Relaxed structures: P63mc CdBr2(0001) on F-43m BeTe(111)B

4 cells of CdBr2(0001) on 4 of BeTe(111)B, with [1-210] along [10-1]; the film is strained by +0.0% and +0.0% in the plane and +0.5% along its normal. The learned potential PET-MAD placed the film on the substrate, for up to three pairs of terminations. DFT then relaxed up to 6 Å on each side of the interface, with the rest of the substrate held and the rest of the film rigid, and the same atoms of each slab alone.

The interface (28 Be, 32 Br, 16 Cd and 28 Te atoms), relaxed in r2SCAN+rVV10:
104
Lattice="7.983 0 0 -3.9915 6.9135 0 0 0 61.44" pbc="T T F"
Te 5.963 3.17 6.536
Be 5.987 3.401 8.745
Be 1.998 3.535 9.583
Be 0.058 6.884 9.6
Be 3.943 6.885 9.598
Te 2.001 1.167 9.784
Te -0.06 4.577 9.844
Te 5.992 1.202 9.912
Te 4.057 4.577 9.85
Be 1.995 1.154 12.376
Be 5.987 1.15 12.387
Be -0.003 4.609 12.356
Be 3.993 4.609 12.359
Te 0 2.304 13.149
Te 3.991 2.304 13.149
Te -1.996 5.761 13.149
Te 1.996 5.761 13.149
Be 0 2.304 15.593
Be 3.991 2.304 15.593
Be -1.996 5.761 15.593
Be 1.996 5.761 15.593
Te 0 0 16.408
Te 3.991 0 16.408
Te -1.996 3.457 16.408
Te 1.996 3.457 16.408
Be 0 0 18.852
Be 3.991 0 18.852
Be -1.996 3.457 18.852
Be 1.996 3.457 18.852
Te 1.996 1.152 19.667
Te 5.987 1.152 19.667
Te 0 4.609 19.667
Te 3.991 4.609 19.667
Be 1.996 1.152 22.111
Be 5.987 1.152 22.111
Be 0 4.609 22.111
Be 3.991 4.609 22.111
Te 0 2.304 22.926
Te 3.991 2.304 22.926
Te -1.996 5.761 22.926
Te 1.996 5.761 22.926
Be -0.001 2.281 25.372
Be 3.99 2.304 25.365
Be -2.018 5.772 25.371
Be 2.014 5.771 25.372
Te 7.979 0 26.165
Te -1.982 3.467 26.184
Te 1.975 3.467 26.185
Te -0.004 6.894 26.184
Be 3.985 0.548 28.524
Be 2.467 3.181 28.526
Be 5.507 3.183 28.524
Be 7.978 0 28.586
Te 1.954 1.135 29.573
Te 6.015 1.133 29.577
Te 3.983 4.649 29.572
Br -0.003 2.315 32.9
Br 3.989 2.304 32.914
Br -1.988 5.754 32.9
Br 1.984 5.755 32.899
Cd 3.992 0.001 34.468
Cd 1.998 3.454 34.468
Cd 5.985 3.454 34.47
Cd 3.991 6.912 34.452
Br 1.991 1.145 36.023
Br 5.997 1.145 36.025
Br 0.002 4.606 36.027
Br 3.993 4.615 36.024
Br 0.002 2.3 39.169
Br 3.993 2.3 39.169
Br -1.994 5.757 39.169
Br 1.997 5.757 39.169
Cd 1.997 1.148 40.742
Cd 5.989 1.148 40.742
Cd 0.001 4.604 40.742
Cd 3.993 4.604 40.742
Br 1.997 3.452 42.313
Br 5.989 3.452 42.313
Br 0.001 6.909 42.313
Br 3.993 6.909 42.313
Br 0.003 2.297 45.507
Br 3.994 2.297 45.507
Br -1.993 5.754 45.507
Br 1.998 5.754 45.507
Cd 1.998 3.45 47.082
Cd 5.99 3.45 47.082
Cd 0.002 6.906 47.082
Cd 3.994 6.906 47.082
Br 1.998 1.145 48.653
Br 5.99 1.145 48.653
Br 0.003 4.602 48.653
Br 3.994 4.602 48.653
Br 0.005 2.301 51.793
Br 3.996 2.301 51.793
Br -1.991 5.758 51.793
Br 2.001 5.758 51.793
Cd 2.001 1.15 53.355
Cd 5.993 1.15 53.355
Cd 0.005 4.606 53.355
Cd 3.997 4.606 53.355
Br -1.99 3.453 54.919
Br 2.001 3.453 54.919
Br -3.986 6.909 54.919
Br 0.005 6.909 54.919

The strained slab of P63mc CdBr2(0001) alone (32 Br and 16 Cd atoms), relaxed in r2SCAN+rVV10:
48
Lattice="7.983 0 0 -3.9915 6.9135 0 0 0 35.84" pbc="T T F"
Br -0.002 2.294 6.904
Br 3.991 2.292 6.904
Br -1.998 5.747 6.905
Br 1.993 5.748 6.904
Cd 1.995 3.447 8.47
Cd 5.987 3.447 8.47
Cd -0.001 6.903 8.469
Cd 3.99 6.904 8.468
Br 1.995 1.14 10.029
Br 5.986 1.14 10.028
Br 0.001 4.597 10.03
Br 3.993 4.598 10.029
Br 0.003 2.298 13.186
Br 3.994 2.298 13.186
Br -1.993 5.755 13.186
Br 1.999 5.755 13.186
Cd 1.998 1.146 14.759
Cd 5.99 1.146 14.759
Cd 0.003 4.602 14.759
Cd 3.994 4.602 14.759
Br 1.998 3.45 16.33
Br 5.99 3.45 16.33
Br 0.003 6.907 16.33
Br 3.994 6.907 16.33
Br 0.004 2.295 19.524
Br 3.995 2.295 19.524
Br -1.992 5.752 19.524
Br 2 5.752 19.524
Cd 2 3.448 21.099
Cd 5.991 3.448 21.099
Cd 0.004 6.904 21.099
Cd 3.995 6.904 21.099
Br 2 1.143 22.67
Br 5.991 1.143 22.67
Br 0.004 4.6 22.67
Br 3.995 4.6 22.67
Br 0.006 2.299 25.81
Br 3.998 2.299 25.81
Br -1.99 5.756 25.81
Br 2.002 5.756 25.81
Cd 2.002 1.148 27.372
Cd 5.994 1.148 27.372
Cd 0.007 4.604 27.372
Cd 3.998 4.604 27.372
Br -1.989 3.451 28.936
Br 2.002 3.451 28.936
Br -3.985 6.907 28.936
Br 0.007 6.907 28.936
